Relaxed structures: amorphous Zr61La24Si15 oxide

A learned potential made each cell by melting and quenching, and DFT then relaxed it at 0 K.

A cell of the glass, with its volume free (La8O64Si5Zr21), relaxed in r2SCAN+rVV10:
98
Lattice="11.1001 0 0 0 11.1001 0 0 0 11.1001" pbc="T T T"
O 9.582 8.418 0.125
Zr 0.522 4.933 0.234
O 2.144 3.847 0.28
O 9.585 4.633 0.533
O 6.992 8.576 0.509
O 0.584 10.731 0.695
La 6.058 2.678 1.036
O 4.33 9.498 1.071
Zr 10.104 1.158 1.248
La 4.794 7.175 1.196
O 6.186 0.255 1.558
O 8.522 2.206 1.84
O 0.003 2.88 1.799
O 8.69 10.572 1.776
O 1.127 5.989 1.865
Zr 8.572 8.361 1.854
O 4.041 1.81 2.098
O 4.827 4.697 2.057
Si 0.929 10.144 2.149
O 0.737 8.544 2.168
Zr 9.309 3.969 2.543
O 9.051 6.478 2.455
Zr 4.2 10.996 2.532
La 2.577 3.512 2.589
Si 7.332 10.882 2.615
Si 1.511 7.246 2.849
O 2.287 10.621 2.797
O 7.245 4.202 2.904
O 10.873 11.035 2.93
O 3.108 7.326 3.028
O 6.781 9.36 3.048
O 6.124 6.676 3.123
Si 5.92 5.06 3.221
O 7.293 0.694 3.929
O 10.558 4.901 3.939
O 9.069 8.588 3.987
O 9.87 2.637 4.403
Zr 9.872 6.776 4.355
O 0.823 7.243 4.352
O 2.193 4.77 4.508
O 4.512 10.997 4.471
O 1.641 2.215 4.589
O 5.201 4.662 4.647
Zr 6.817 8.039 4.649
Zr 0.044 0.905 4.671
O 7.875 6.385 5.152
Zr 0.582 3.89 5.394
Zr 6.221 0.187 5.607
La 3.085 6.553 5.641
O 5.079 7.924 5.602
O 1.127 10.623 5.619
O 9.554 0.358 5.789
O 5.056 2.196 5.918
Si 5.595 3.733 5.951
O 7.253 3.787 6.054
O 7.083 9.463 6.109
Zr 8.933 2.324 6.259
La 2.929 0.735 6.377
O 9.989 7.02 6.486
O 0.047 2.165 6.61
La 10.333 9.448 6.625
O 9.896 4.482 6.658
O 7.349 1.199 6.853
Zr 8.221 5.624 7.008
O 1.47 4.827 7.064
O 4.856 10.639 7.121
O 4.889 4.454 7.231
O 1.504 7.545 7.501
Zr 5.524 8.743 7.591
Zr 0.12 6.074 7.915
O 4.244 7.027 7.853
O 6.966 7.088 7.908
O 9.149 2.427 8.311
O 0.226 10.817 8.342
O 2.115 1.902 8.378
O 7.311 4.497 8.511
Zr 0.051 1.726 8.634
La 6.311 2.192 8.65
O 9.631 8.773 8.725
O 9.344 6.001 8.958
Zr 5.552 5.649 9.066
O 6.878 9.416 9.13
La 2.767 3.917 9.156
Zr 2.724 7.672 9.234
O 4.316 9.079 9.394
O 0.004 3.687 9.578
Zr 8.952 3.988 9.736
O 1.207 6.052 9.726
Zr 8.059 7.851 9.775
O 4.993 3.834 9.893
O 1.436 8.851 10.121
Zr 10.858 9.814 10.064
O 5.405 0.882 10.263
O 3.865 6.31 10.302
O 10.154 0.899 10.364
O 7.607 2.796 10.5
O 6.743 6.337 10.488
Zr 5.616 10.095 10.684

A cell of the glass, with its volume free (La8O64Si5Zr21), relaxed in r2SCAN+rVV10:
98
Lattice="11.0343 0 0 0 11.0343 0 0 0 11.0343" pbc="T T T"
Si 3.448 2.771 0.216
O 8.381 1.089 0.296
Zr 4.835 9.272 0.314
O 3.265 10.67 0.328
O 10.727 4.427 0.357
O 7.279 3.398 0.91
O 6.415 10.502 0.907
Zr 6.421 1.512 1.134
O 4.385 1.868 1.232
O 2.118 2.894 1.152
La 4.335 6.143 1.207
O 3.257 8.256 1.192
O 9.204 9.604 1.247
Zr 1.398 8.608 1.628
O 0.63 6.693 1.706
O 5.747 8.005 1.679
O 9.753 2.643 1.916
Zr 7.693 8.317 1.906
Zr 0.422 3.724 2.138
O 0.946 10.36 2.624
La 9.778 0.372 2.792
La 2.766 0.921 2.773
O 4.999 4.504 2.801
O 8.179 6.727 2.874
O 2.387 5.061 2.977
La 7.914 4.429 3.12
O 6.587 1.607 3.23
O 10.404 4.926 3.349
O 0.78 2.14 3.47
O 1.974 8.045 3.616
O 7.641 9.422 3.598
Si 3.703 4.405 3.74
Zr 0.795 6.3 3.906
O 10.491 7.849 4.26
O 3.288 2.974 4.411
O 4.955 8.106 4.529
O 4.354 10.914 4.59
Si 6.864 1.876 4.839
O 8.295 2.658 4.848
Zr 6.094 9.725 4.775
O 10.263 10.703 4.864
Zr 0.703 9.26 5.024
O 4.024 5.349 5.074
O 7.462 5.347 5.228
O 1.973 0.541 5.256
La 8.48 7.3 5.346
Zr 1.296 2.565 5.427
O 1.04 4.559 5.386
O 7.002 0.431 5.617
Zr 3.575 7.373 5.699
O 5.769 2.708 5.753
O 1.48 7.052 5.81
Si 3.288 10.821 5.843
O 2.698 9.306 5.951
O 6.882 8.866 6.41
Zr 4.199 3.966 6.658
O 9.862 5.848 6.717
O 11.027 2.161 6.917
O 10.923 9.156 6.909
La 9.398 0.179 7.022
La 8.241 4.083 6.99
O 2.631 2.832 7.088
O 3.93 0.248 7.246
Zr 0.713 5.614 7.168
O 4.541 7.844 7.401
O 3.136 5.632 7.481
O 8.149 1.899 7.711
La 6.093 1.164 7.986
O 5.621 3.932 8.109
Zr 6.206 8.576 8.367
O 7.356 6.862 8.489
O 1.328 0.187 8.603
O 0.95 7.081 8.649
O 7.459 10.281 8.586
Zr 1.04 2.394 8.698
O 0.692 4.386 8.789
Zr 0.576 9.198 8.829
Zr 3.163 7.052 9.003
O 2.624 9.032 9.069
O 9.965 10.236 9.313
O 5.074 10.112 9.404
Zr 3.189 10.986 9.353
O 8.226 4.007 9.472
O 2.945 2.059 9.84
O 10.622 1.968 9.916
O 4.841 7.584 10.036
Zr 6.292 4.012 10.082
Si 7.819 6.795 10.062
O 5.98 1.985 10.166
O 9.388 6.603 10.294
Zr 8.42 10.293 10.491
O 2.446 6.096 10.611
O 7.446 8.362 10.567
Zr 0.36 6.271 10.661
O 0.534 8.433 10.804
Zr 9.271 2.997 10.903
O 4.311 4.103 10.893
O 6.791 5.867 10.941

A cell of the glass, with its volume free (La8O64Si5Zr21), relaxed in r2SCAN+rVV10:
98
Lattice="11.0598 0 0 0 11.0598 0 0 0 11.0598" pbc="T T T"
Zr 10.651 0.996 0.143
Zr 4.963 8.642 0.068
O 0.996 10.377 0.217
Zr 7.127 0.208 0.279
Zr 4.726 3.334 0.315
Zr 9.19 4.401 0.368
Zr 3.116 0.251 0.756
O 5.192 10.74 0.755
O 6.385 7.327 1.232
O 10.67 3.098 1.345
O 1.401 1.322 1.371
O 5.087 5.015 1.364
O 10.179 5.773 1.585
O 3.985 7.613 1.631
Zr 8.504 7.949 1.604
O 7.694 9.791 1.706
O 3.658 2.356 1.837
O 10.434 8.419 1.781
Zr 0.954 6.833 1.883
O 9.932 0.547 1.99
Zr 1.7 3.325 1.959
Si 5.186 6.499 1.975
O 7.262 1.259 2.084
O 2.084 5.241 2.139
O 8.291 4.095 2.226
Zr 8.992 2.164 2.643
O 3.069 10.52 2.647
La 0.652 10.214 2.709
O 1.821 8.183 3.136
O 8.311 7.023 3.407
Zr 6.957 10.803 3.549
Zr 9.533 5.44 3.571
O 5.102 6.57 3.601
O 5.502 9.486 3.604
Zr 3.738 8.581 3.711
O 0.221 6.272 3.847
O 1.603 3.016 4.007
O 9.998 3.391 4.128
La 3.684 1.213 4.422
O 8.549 1.177 4.418
O 5.889 1.129 4.653
O 8.155 9.645 4.678
O 0.214 9.674 4.843
Si 0.258 2.784 4.89
O 0.205 1.159 5.045
O 3.314 7.313 5.4
O 3.412 9.873 5.419
O 4.641 3.647 5.457
Zr 4.835 5.746 5.51
Zr 9.701 10.684 5.475
La 7.105 2.952 5.68
O 9.532 5.759 5.697
La 0.781 7.562 5.714
O 6.759 5.297 5.846
La 7.891 7.625 5.923
O 0.231 3.38 6.393
O 3.168 1.621 6.65
O 5.585 7.465 6.73
O 9.86 8.831 6.702
Zr 3.971 8.723 6.976
O 9.671 0.462 7.301
La 1.016 1.216 7.434
Zr 10.126 4.869 7.374
O 4.024 5.329 7.356
Zr 4.106 3.243 7.452
O 0.725 5.951 7.509
O 8.696 3.332 7.675
O 6.058 2.825 7.76
O 7.635 9.407 7.756
O 5.043 10.07 8.046
O 2.395 8.206 8.126
O 8.663 6.473 8.186
O 2.224 3.387 8.42
Zr 9.603 9.864 8.505
O 0.566 10.316 8.586
Si 6.516 10.119 8.661
La 6.184 5.895 8.804
O 7.056 0.54 9.104
Zr 7.562 2.602 9.205
La 2.462 5.826 9.191
O 10.426 8.09 9.43
O 4.549 4.206 9.562
Si 9.531 6.738 9.563
O 0.654 1.989 9.736
O 10.292 5.262 9.707
O 4.638 7.258 9.722
Si 2.093 2.718 9.895
Zr 1.414 8.959 9.886
O 7.522 4.406 10.134
O 6.647 9.373 10.138
O 3.313 1.686 10.207
O 9.252 10.732 10.396
O 3.263 9.611 10.574
O 8.93 2.285 10.802
O 6.201 2.14 10.895
O 8.563 6.847 10.855
O 1.498 7.214 10.933
O 2.204 3.892 10.988

A cell of the glass, with its volume free (La8O64Si6Zr20), relaxed in r2SCAN+rVV10:
98
Lattice="11.0262 0 0 0 11.0262 0 0 0 11.0262" pbc="T T T"
O 4.783 8.562 0.101
O 8.746 1.721 0.165
O 10.062 6.607 0.235
Zr 5.112 6.541 0.468
O 0.968 0.912 0.557
Si 2.532 0.882 0.642
Zr 6.678 9.354 0.605
La 10.108 10.694 0.597
O 3.35 2.3 0.748
O 8.139 4.275 0.776
O 6.206 2.252 1.007
Zr 10.335 4.48 0.963
O 1.138 5.18 0.999
O 8.723 8.635 1.063
O 0.506 8.676 1.242
Si 7.623 1.497 1.298
O 3.255 6.803 1.422
O 5.27 4.781 1.509
O 7.633 10.949 1.519
O 6.367 7.515 1.841
O 3.197 10.964 1.786
La 2.891 4.254 2.139
O 10.797 3.003 2.203
Zr 10.141 7.672 2.167
Zr 6.92 4.09 2.429
O 5.623 9.922 2.369
O 9.837 5.67 2.702
O 7.923 2.149 2.779
Si 4.228 10.466 2.929
O 9.806 0.097 2.971
Si 6.842 7.379 3.372
Zr 2.623 7.507 3.389
O 7.031 5.772 3.579
O 8.228 8.21 3.644
Zr 10.018 1.892 3.681
O 0.671 7.412 3.693
O 3.44 9.322 3.769
O 3.669 5.824 3.932
O 4.77 0.541 4.017
O 3.045 3.046 4.116
O 5.9 3.646 4.244
Si 10.142 5.075 4.203
La 7.312 10.963 4.165
O 9.075 3.862 4.311
O 0.687 4.661 4.409
O 5.714 7.66 4.518
O 0.426 1.715 5.156
Zr 4.745 2.206 5.248
Zr 5.281 5.534 5.189
O 9.938 6.218 5.346
O 8.933 1.352 5.465
O 2.546 7.587 5.544
Zr 1.703 3.208 5.559
O 6.908 9.747 6.039
Zr 0.864 6.709 6.107
La 8.616 8.059 6.066
O 6.376 1.547 6.158
La 4.441 8.861 6.195
O 3.063 1.718 6.293
O 7.019 5.963 6.327
La 7.83 3.564 6.393
O 4.695 3.941 6.479
O 0.043 8.55 6.683
O 10.2 3.621 6.834
O 1.978 4.901 6.777
Zr 10.329 1.412 6.987
O 4.6 6.387 7.061
O 9.48 10.404 7.426
O 4.086 10.731 7.749
O 1.104 2.457 7.775
Si 10.855 9.612 7.907
O 0.853 10.906 7.877
O 0.138 6.314 8.024
La 7.136 0.018 8.114
Zr 2.623 1.105 8.139
Zr 3.668 4.731 8.188
O 8.251 7.489 8.186
O 8.824 1.965 8.271
Zr 6.401 6.53 8.316
O 5.593 8.562 8.32
Zr 0.337 4.385 8.375
O 7.5 4.745 8.659
O 3.776 2.676 8.9
O 2.653 8.347 9.034
O 6.471 2.255 9.263
O 2.082 4.934 9.394
O 10.668 8.932 9.386
Zr 4.159 9.471 9.46
O 4.861 5.651 9.613
Zr 8.161 3.281 9.82
O 10.188 3.934 9.972
O 8.05 9.745 10.008
Zr 8.867 7.837 10.054
O 3.118 0.343 10.177
O 5.692 10.901 10.329
Zr 4.961 1.765 10.411
O 6.931 7.16 10.412
La 1.392 7.117 10.502

A cell of the glass, with its volume free (La8O64Si5Zr21), relaxed in r2SCAN+rVV10:
98
Lattice="11.0271 0 0 0 11.0271 0 0 0 11.0271" pbc="T T T"
O 8.483 0.27 0.08
O 4.609 10.005 0.074
Zr 7.794 2.501 0.218
O 9.136 6.518 0.44
Zr 6.778 10.104 0.408
O 1.768 7.714 0.536
O 4.245 6.047 0.556
Si 9.447 8.021 1.021
O 1.948 10.24 1.135
O 1.283 2.129 1.168
O 6.741 3.861 1.199
Si 3.054 6.875 1.22
La 6.594 6.107 1.303
O 9.58 3.188 1.361
La 3.052 3.701 1.645
O 8.163 8.791 1.669
O 3.964 1.202 1.753
La 10.813 5.29 1.92
Zr 4.033 10.12 2.05
O 2.155 5.857 2.118
O 7.656 1.545 2.215
O 3.577 8.104 2.201
O 10.445 7.669 2.303
O 5.949 10.461 2.281
Zr 1.293 8.577 2.549
Zr 1.161 0.78 2.642
Zr 5.786 1.818 2.921
O 0.007 10.112 2.858
Zr 8.816 2.892 3.244
O 4.557 3.459 3.298
O 8.966 5.063 3.402
O 10.577 1.715 3.486
O 6.009 6.131 3.54
O 2.507 10.213 3.614
O 2.127 2.033 3.862
La 9.147 9.592 4.043
O 6.937 3.175 4.127
O 0.744 4.818 4.211
O 1.564 7.701 4.311
O 5.501 0.842 4.59
Zr 5.449 4.569 4.728
O 6.879 9.603 4.776
Zr 0.767 2.899 5.005
O 9.67 3.376 5.132
O 8.189 0.717 5.231
O 3.809 5.866 5.15
Si 6.654 0.06 5.417
Zr 9.098 5.469 5.431
O 8.931 7.608 5.516
La 5.889 7.658 5.473
Zr 2.131 9.433 5.504
Zr 1.907 5.875 5.601
O 10.924 9.53 5.707
O 7.111 5.489 5.926
O 3.97 8.865 6.001
O 1.976 3.873 6.28
O 0.024 1.618 6.532
Zr 8.999 2.114 6.623
O 10.707 6.071 6.613
O 1.567 7.815 6.838
O 5.088 4.187 6.868
O 2.346 10.866 6.902
O 6.189 10.909 6.943
O 7.04 2.401 7.004
Zr 10.377 8.115 7.011
O 8.907 4.193 7.338
Zr 6.872 4.343 7.791
O 6.055 7.933 7.877
O 2.543 5.822 7.978
Zr 0.914 0.598 8.088
O 8.874 0.785 8.174
La 3.252 3.612 8.246
La 4.378 9.749 8.157
Si 1.872 7.212 8.357
O 0.014 9.721 8.413
O 8.719 8.286 8.51
O 4.579 1.198 8.648
Zr 6.604 1.16 8.596
O 1.219 2.441 8.898
O 7.465 6.006 9.004
O 0.383 7.225 8.997
Si 7.215 7.654 8.978
O 2.702 8.328 9.173
La 9.915 5.395 9.26
O 7.01 10.273 9.319
O 6.729 3.128 9.431
Zr 9.224 10.319 9.486
O 2.459 10.944 9.58
O 9.298 3.07 9.883
O 10.973 0.433 10.083
Zr 1.266 9.418 10.347
O 6.84 8.069 10.53
Zr 3.956 1.058 10.605
Zr 0.068 2.53 10.614
O 3.569 2.99 10.553
O 0.493 4.525 10.764
O 6.081 1.14 10.892
O 10.247 8.978 10.993

A cell of the glass, with its volume free (La8O64Si5Zr21), relaxed in r2SCAN+rVV10:
98
Lattice="10.973 0 0 0 10.973 0 0 0 10.973" pbc="T T T"
O 5.696 8.459 0.147
O 0.589 4.565 0.226
O 7.139 6.193 0.306
Zr 10.162 8.416 0.343
O 6.625 1.525 0.516
O 9.552 2.453 0.641
O 1.014 7.706 0.641
La 9.114 4.976 1.04
La 4.886 5.377 0.961
O 3.278 9.121 1.192
O 3.862 3.164 1.338
O 0.934 1.432 1.397
Zr 1.301 5.929 1.509
O 10.652 10.059 1.551
Zr 1.738 10.374 1.595
Zr 7.121 7.801 1.778
O 7.274 10.024 1.789
Si 10.446 1.976 1.924
O 3.17 6.521 1.881
O 9.17 7.996 2.053
O 3.144 0.763 2.4
Zr 2.269 2.756 2.521
O 5.448 7.177 2.619
La 5.837 1.913 2.694
O 7.722 5.77 2.687
O 10.714 5.916 2.686
O 0.018 3.253 2.767
O 9.688 1.027 2.998
Zr 3.728 8.132 3.024
Zr 8.997 9.953 2.957
O 2.031 4.695 3.209
O 5.576 4.333 3.352
O 4.844 9.85 3.378
O 2.039 9.554 3.478
O 7.853 3.291 3.635
Si 7.11 4.779 3.804
O 7.509 8.549 3.953
O 7.662 0.229 4.206
Zr 3.236 0.217 4.425
O 2.946 2.425 4.374
Zr 0.187 4.782 4.437
O 9.961 9.016 4.466
O 5.199 1.025 4.825
Zr 6.173 9.958 4.845
O 3.558 7.208 4.866
Zr 8.884 1.832 4.972
La 3.784 4.854 5.137
O 7.357 5.583 5.207
O 1.424 0.454 5.293
O 10.329 3.177 5.376
O 10.133 6.273 5.491
Zr 8.578 7.565 5.58
Zr 0.288 9.807 5.736
O 3.95 9.778 5.788
O 1.576 4.642 5.872
O 9.808 0.448 6.219
O 7.602 2.294 6.345
O 1.301 8.191 6.327
O 6.555 8.357 6.254
O 5.383 3.775 6.409
Zr 3.267 8.105 6.687
Zr 5.509 1.819 6.794
La 1.293 2.361 6.825
O 9.658 8.916 7
O 6.277 10.729 6.957
La 7.471 4.452 7.352
O 3.635 1.712 7.463
O 3.658 6.151 7.463
O 8.521 6.628 7.605
Si 6.123 9.227 7.576
La 10.953 6.587 7.807
O 0.777 10.776 7.809
O 10.913 4.36 8.137
O 4.689 8.749 8.146
Zr 9.511 10.738 8.159
O 6.069 6.037 8.65
O 6.284 2.311 8.722
O 2.156 8.615 8.744
O 7.194 9.009 8.732
O 9.763 1.753 8.779
Si 4.443 5.803 8.862
Si 1.237 9.91 9.117
O 1.598 2.387 9.251
Zr 7.701 7.125 9.504
O 8.146 0.136 9.65
O 4.265 4.353 9.582
O 10.66 9.567 9.594
Zr 10.893 3.252 9.722
La 3.849 2.02 9.831
O 8.511 4.036 9.773
Zr 7.855 2.137 9.963
O 9.685 6.707 10.118
O 3.912 6.803 10.054
O 4.864 10.716 10.068
Zr 3.855 8.904 10.238
O 2.075 10.555 10.355
Zr 6.711 10.241 10.804
O 8.16 8.644 10.851
